Relaxed structures: Fm-3m PbSe(111) on P63/mmc WSe2(0001)

4 cells of PbSe(111) on 7 of WSe2(0001), with [1-10] along [5-4-10]; the film is strained by +0.4% and +0.4% in the plane and −0.5% along its normal. The learned potential PET-MAD placed the film on the substrate, for up to three pairs of terminations. DFT then relaxed up to 6 Å on each side of the interface, with the rest of the substrate held and the rest of the film rigid, and the same atoms of each slab alone.

The interface (28 Pb, 84 Se and 28 W atoms), relaxed in r2SCAN+rVV10:
140
Lattice="-1.6497 8.5719 0 -6.5986 -5.7146 0 0 0 64" pbc="T T F"
Se -6.592 -1.912 6.926
Se -3.293 -1.912 6.926
Se -4.942 0.946 6.926
Se -1.643 0.946 6.926
Se -6.592 3.803 6.926
Se -3.293 3.803 6.926
Se -1.643 6.66 6.926
W -6.595 -3.817 8.59
W -4.945 -0.959 8.59
W -1.646 -0.959 8.59
W -6.595 1.898 8.59
W -3.296 1.898 8.59
W -4.945 4.755 8.59
W -1.646 4.755 8.59
Se -6.595 -1.912 10.25
Se -3.296 -1.912 10.25
Se -4.945 0.945 10.25
Se -1.646 0.945 10.25
Se -6.595 3.803 10.25
Se -3.296 3.803 10.25
Se -1.646 6.66 10.25
Se -6.599 -3.81 13.566
Se -4.949 -0.952 13.566
Se -1.65 -0.952 13.566
Se -6.599 1.905 13.566
Se -3.299 1.905 13.566
Se -4.949 4.762 13.566
Se -1.65 4.762 13.566
W -6.599 -1.905 15.232
W -3.299 -1.905 15.232
W -4.949 0.952 15.232
W -1.65 0.952 15.232
W -6.599 3.81 15.232
W -3.299 3.81 15.232
W -1.65 6.667 15.232
Se -6.599 -3.81 16.898
Se -4.949 -0.952 16.898
Se -1.65 -0.952 16.898
Se -6.599 1.905 16.898
Se -3.299 1.905 16.898
Se -4.949 4.762 16.898
Se -1.65 4.762 16.898
Se -6.599 -1.905 20.108
Se -3.299 -1.905 20.108
Se -4.949 0.952 20.108
Se -1.65 0.952 20.108
Se -6.599 3.81 20.108
Se -3.299 3.81 20.108
Se -1.65 6.667 20.108
W -6.599 -3.81 21.774
W -4.949 -0.952 21.774
W -1.65 -0.952 21.774
W -6.599 1.905 21.774
W -3.299 1.905 21.774
W -4.949 4.762 21.774
W -1.65 4.762 21.774
Se -6.599 -1.905 23.44
Se -3.299 -1.905 23.44
Se -4.949 0.952 23.44
Se -1.65 0.952 23.44
Se -6.599 3.81 23.44
Se -3.299 3.81 23.44
Se -1.65 6.667 23.44
Se -6.563 -3.827 26.717
Se -4.909 -0.972 26.725
Se -1.612 -0.975 26.717
Se -6.562 1.885 26.719
Se -3.259 1.877 26.715
Se -4.904 4.744 26.714
Se -1.604 4.742 26.713
W -6.563 -1.925 28.388
W -3.255 -1.925 28.388
W -4.909 0.936 28.387
W -1.611 0.924 28.385
W -6.56 3.796 28.377
W -3.247 3.782 28.374
W -1.619 6.64 28.384
Se -6.572 1.894 30.036
Se -4.892 4.731 30.032
Se -6.562 -3.831 30.051
Se -4.911 -0.971 30.053
Se -1.609 -0.975 30.063
Se -3.254 1.886 30.054
Se -1.612 4.74 30.059
Pb -4.566 -3.11 33.076
Pb -5.276 1.129 33.058
Se -4.45 3.568 34.325
Se -3.583 -0.767 34.394
Se -7.644 0.69 34.394
Se -6.889 -3.596 34.465
Pb -6.136 -1.219 36.12
Pb -6.957 3.049 36.093
Pb -3.589 5.923 36.247
Pb -2.763 1.647 36.265
Se -1.138 -0.267 37.923
Se -1.956 4.013 37.938
Se -4.344 -3.115 37.953
Se -5.187 1.175 37.971
Pb -6.874 -3.597 39.706
Pb -3.575 -0.74 39.706
Pb -7.699 0.689 39.706
Pb -4.4 3.546 39.706
Se -6.05 -1.216 41.471
Se -2.75 1.641 41.471
Se -6.875 3.07 41.471
Se -3.575 5.927 41.471
Pb -4.4 -3.121 43.235
Pb -1.101 -0.264 43.235
Pb -5.225 1.165 43.235
Pb -1.925 4.022 43.235
Se -6.874 -3.597 44.999
Se -3.575 -0.74 44.999
Se -7.699 0.689 44.999
Se -4.4 3.546 44.999
Pb -6.05 -1.216 46.764
Pb -2.75 1.641 46.764
Pb -6.875 3.07 46.764
Pb -3.575 5.927 46.764
Se -4.4 -3.121 48.528
Se -1.101 -0.264 48.528
Se -5.225 1.165 48.528
Se -1.925 4.022 48.528
Pb -6.874 -3.597 50.292
Pb -3.575 -0.74 50.292
Pb -7.699 0.689 50.292
Pb -4.4 3.546 50.292
Se -6.112 -1.229 52.02
Se -6.937 3.057 52.02
Se -2.683 1.653 52.095
Se -3.508 5.938 52.095
Pb -1.083 -0.261 53.776
Pb -1.908 4.025 53.776
Pb -4.341 -3.108 53.894
Pb -5.165 1.178 53.894
Se -3.652 -0.753 55.557
Se -4.477 3.533 55.557
Se -6.75 -3.573 55.703
Se -7.575 0.713 55.703
Pb -5.907 -1.186 57.067
Pb -6.732 3.1 57.067

The strained slab of Fm-3m PbSe(111) alone (28 Pb and 28 Se atoms), relaxed in r2SCAN+rVV10:
56
Lattice="-1.6497 8.5719 0 -6.5986 -5.7146 0 0 0 38.4" pbc="T T F"
Pb -4.528 -3.146 7.201
Pb -5.352 1.14 7.199
Se -3.647 -0.754 8.523
Se -4.471 3.532 8.523
Se -6.819 -3.598 8.639
Se -7.643 0.688 8.639
Pb -6.119 -1.233 10.3
Pb -6.944 3.052 10.3
Pb -2.771 1.639 10.456
Pb -3.596 5.924 10.456
Se -1.14 -0.272 12.116
Se -1.965 4.014 12.117
Se -4.343 -3.119 12.168
Se -5.168 1.167 12.168
Pb -6.871 -3.602 13.909
Pb -3.572 -0.744 13.909
Pb -7.696 0.684 13.909
Pb -4.397 3.541 13.909
Se -6.046 -1.221 15.674
Se -2.747 1.637 15.674
Se -6.871 3.065 15.674
Se -3.572 5.922 15.674
Pb -4.397 -3.126 17.438
Pb -1.097 -0.268 17.438
Pb -5.221 1.16 17.438
Pb -1.922 4.018 17.438
Se -6.871 -3.602 19.202
Se -3.572 -0.744 19.202
Se -7.696 0.684 19.202
Se -4.397 3.541 19.202
Pb -6.046 -1.221 20.967
Pb -2.747 1.637 20.967
Pb -6.871 3.065 20.967
Pb -3.572 5.922 20.967
Se -4.397 -3.126 22.731
Se -1.097 -0.268 22.731
Se -5.221 1.16 22.731
Se -1.922 4.018 22.731
Pb -6.871 -3.602 24.495
Pb -3.572 -0.744 24.495
Pb -7.696 0.684 24.495
Pb -4.397 3.541 24.495
Se -6.109 -1.233 26.223
Se -6.933 3.053 26.223
Se -2.68 1.648 26.298
Se -3.505 5.934 26.298
Pb -1.08 -0.265 27.979
Pb -1.905 4.021 27.979
Pb -4.337 -3.112 28.097
Pb -5.162 1.174 28.097
Se -3.649 -0.757 29.76
Se -4.474 3.529 29.76
Se -6.747 -3.577 29.906
Se -7.571 0.709 29.906
Pb -5.904 -1.191 31.27
Pb -6.728 3.095 31.27
